Relaxed crystal structures

RbAgBr2 (Cmcm), relaxed in r2SCAN+rVV10:
{"group": "Cmcm", "cell": {"a": 4.551, "b": 15.218, "c": 7.581}, "sites": [["Rb", "4c", 0, 0.385, 0.25], ["Ag", "4c", 0, 0.1282, 0.25], ["Br", "4a", 0, 0, 0], ["Br", "4c", 0, 0.7173, 0.25]]}

KBr2Cl (P4/mmm), relaxed in r2SCAN+rVV10:
{"group": "P4/mmm", "cell": {"a": 4.309, "c": 8.174}, "sites": [["K", "1c", 0.5, 0.5, 0], ["Cl", "1a", 0, 0, 0], ["Br", "2g", 0, 0, 0.3554]]}

KIBr2 (P4/mmm), relaxed in r2SCAN+rVV10:
{"group": "P4/mmm", "cell": {"a": 4.236, "c": 8.724}, "sites": [["K", "1d", 0.5, 0.5, 0.5], ["I", "1a", 0, 0, 0], ["Br", "2g", 0, 0, 0.3122]]}

TiOBr2 (Imm2), relaxed in r2SCAN+rVV10:
{"group": "Imm2", "cell": {"a": 3.644, "b": 12.783, "c": 3.762}, "sites": [["Ti", "2a", 0, 0, 0.068], ["O", "2a", 0, 0, 0.518], ["Br", "4d", 0, 0.3581, 0.5103]]}

KAuBr2 (I4/mcm), relaxed in r2SCAN+rVV10:
{"group": "I4/mcm", "cell": {"a": 7.973, "c": 7.743}, "sites": [["K", "4a", 0, 0, 0.25], ["Au", "4d", 0, 0.5, 0], ["Br", "8h", 0.2141, 0.7141, 0]]}

CsBr2Cl (Pmc21), relaxed in r2SCAN+rVV10:
{"group": "Pmc2_1", "cell": {"a": 4.289, "b": 8.855, "c": 7.676}, "sites": [["Cs", "2b", 0.5, 0.2222, 0.5], ["Br", "2a", 0, 0.254, 0.0054], ["Br", "2a", 0, 0.4697, 0.2141], ["Cl", "2a", 0, 0.0386, 0.7939]]}

RbBr2Cl (Pmc21), relaxed in r2SCAN+rVV10:
{"group": "Pmc2_1", "cell": {"a": 4.096, "b": 7.807, "c": 8.504}, "sites": [["Rb", "2b", 0.5, 0.2023, 0.5], ["Br", "2a", 0, 0.2573, -0.0074], ["Br", "2a", 0, 0.4685, 0.2084], ["Cl", "2a", 0, 0.0356, 0.7756]]}

CsIBr2 (Pbam), relaxed in r2SCAN+rVV10:
{"group": "Pbam", "cell": {"a": 9.797, "b": 7.725, "c": 4.315}, "sites": [["Cs", "2d", 0, 0.5, 0.5], ["I", "2a", 0, 0, 0], ["Br", "4g", 0.2216, 0.2129, 0]]}

RbBr2Cl (Pnma), relaxed in r2SCAN+rVV10:
{"group": "Pnma", "cell": {"a": 9.728, "b": 5.975, "c": 8.727}, "sites": [["Rb", "4c", 0.8324, 0.25, 0.4524], ["Br", "4c", 0.3728, 0.25, 0.5524], ["Cl", "4c", 0.1661, 0.25, 0.3704], ["Br", "4c", 0.5678, 0.25, 0.7311]]}

RbBr2Cl (R3m), relaxed in r2SCAN+rVV10:
{"group": "R3m", "cell": {"a": 6.071, "c": 11.788}, "sites": [["Rb", "3a", 0, 0, 0], ["Br", "3a", 0, 0, 0.2972], ["Br", "3a", 0, 0, 0.5103], ["Cl", "3a", 0, 0, 0.718]]}

CsBr2F (Pmc21), relaxed in r2SCAN:
{"group": "Pmc2_1", "cell": {"a": 4.118, "b": 8.258, "c": 7.474}, "sites": [["Cs", "2b", 0.5, 0.1551, 0.5], ["Br", "2a", 0, 0.2353, 0.966], ["Br", "2a", 0, 0.4522, 0.183], ["F", "2a", 0, 0.0358, 0.7747]]}

KBr2F (Pmc21), relaxed in r2SCAN:
{"group": "Pmc2_1", "cell": {"a": 3.851, "b": 9.797, "c": 5.999}, "sites": [["K", "2b", 0.5, 0.1053, 0.5], ["Br", "2a", 0, 0.2271, 1.0495], ["Br", "2a", 0, 0.3905, 0.3475], ["F", "2a", 0, 0.061, 0.794]]}

RbBr2F (Pmc21), relaxed in r2SCAN:
{"group": "Pmc2_1", "cell": {"a": 3.999, "b": 9.782, "c": 6.277}, "sites": [["Rb", "2b", 0.5, 0.1178, 0.5], ["Br", "2a", 0, 0.226, 1.0318], ["Br", "2a", 0, 0.3991, 0.3046], ["F", "2a", 0, 0.0572, 0.7976]]}

CsBr2Cl (P2/m), relaxed in r2SCAN+rVV10:
{"group": "P2/m", "cell": {"a": 17.966, "b": 4.279, "c": 7.554, "beta": 90.07}, "sites": [["Cs", "1f", 0, 0.5, 0.5], ["Cs", "2n", 0.234, 0.5, -0.0118], ["Cs", "1h", 0.5, 0.5, 0.5], ["Br", "1a", 0, 0, 0], ["Br", "1d", 0.5, 0, 0], ["Br", "2m", 0.2445, 0, 0.4936], ["Br", "2m", 0.353, 0, 0.2842], ["Br", "2m", 0.3874, 0, 0.7901], ["Cl", "2m", 0.103, 0, 0.2052], ["Cl", "2m", 0.1373, 0, 0.6987]]}

CsBr2F (P2/m), relaxed in r2SCAN:
{"group": "P2/m", "cell": {"a": 16.113, "b": 4.362, "c": 7.726, "beta": 92.91}, "sites": [["Cs", "1f", 0, 0.5, 0.5], ["Cs", "2n", 0.1996, 0.5, -0.1095], ["Cs", "1h", 0.5, 0.5, 0.5], ["Br", "1a", 0, 0, 0], ["Br", "1d", 0.5, 0, 0], ["Br", "2m", 0.2117, 0, 0.4634], ["Br", "2m", 0.3238, 0, 0.2639], ["Br", "2m", 0.3796, 0, 0.7696], ["F", "2m", 0.1194, 0, 0.0684], ["F", "2m", 0.1141, 0, 0.6442]]}

CsBr2Cl (P2/m), relaxed in r2SCAN+rVV10:
{"group": "P2/m", "cell": {"a": 8.924, "b": 4.289, "c": 45.597, "beta": 90.01}, "sites": [["Cs", "1a", 0, 0, 0], ["Cs", "2m", 0.499, 0, 0.0878], ["Cs", "2m", 0.0009, 0, 0.176], ["Cs", "2m", 0.4824, 0, 0.2669], ["Cs", "2m", -0.0005, 0, 0.3416], ["Cs", "2m", 0.4994, 0, 0.4209], ["Cs", "1c", 0, 0, 0.5], ["Br", "1e", 0.5, 0.5, 0], ["Br", "2n", -0.001, 0.5, 0.0872], ["Br", "2n", 0.5021, 0.5, 0.1743], ["Br", "2n", 0.9861, 0.5, 0.259], ["Br", "2n", 0.5007, 0.5, 0.3412], ["Br", "2n", -0.0007, 0.5, 0.4206], ["Br", "1h", 0.5, 0.5, 0.5], ["Br", "2n", 0.2835, 0.5, 0.0371], ["Br", "2n", 0.7823, 0.5, 0.0503], ["Br", "2n", 0.2145, 0.5, 0.1246], ["Br", "2n", 0.7198, 0.5, 0.1375], ["Br", "2n", 0.2874, 0.5, 0.2117], ["Br", "2n", 0.7678, 0.5, 0.2247], ["Cl", "2n", 0.2008, 0.5, 0.2942], ["Cl", "2n", 0.7154, 0.5, 0.3089], ["Cl", "2n", 0.287, 0.5, 0.3735], ["Cl", "2n", 0.7845, 0.5, 0.3886], ["Cl", "2n", 0.2137, 0.5, 0.4528], ["Cl", "2n", 0.7143, 0.5, 0.4678]]}

CsBr2Cl (Pnma), relaxed in r2SCAN+rVV10:
{"group": "Pnma", "cell": {"a": 9.98, "b": 6.265, "c": 9.061}, "sites": [["Cs", "4c", 0.8304, 0.25, 0.4473], ["Br", "4c", 0.3746, 0.25, 0.5562], ["Cl", "4c", 0.1734, 0.25, 0.3833], ["Br", "4c", 0.5647, 0.25, 0.73]]}

CsBr2Cl (R3m), relaxed in r2SCAN+rVV10:
{"group": "R3m", "cell": {"a": 6.263, "c": 12.001}, "sites": [["Cs", "3a", 0, 0, 0], ["Br", "3a", 0, 0, 0.2986], ["Br", "3a", 0, 0, 0.5085], ["Cl", "3a", 0, 0, 0.7124]]}
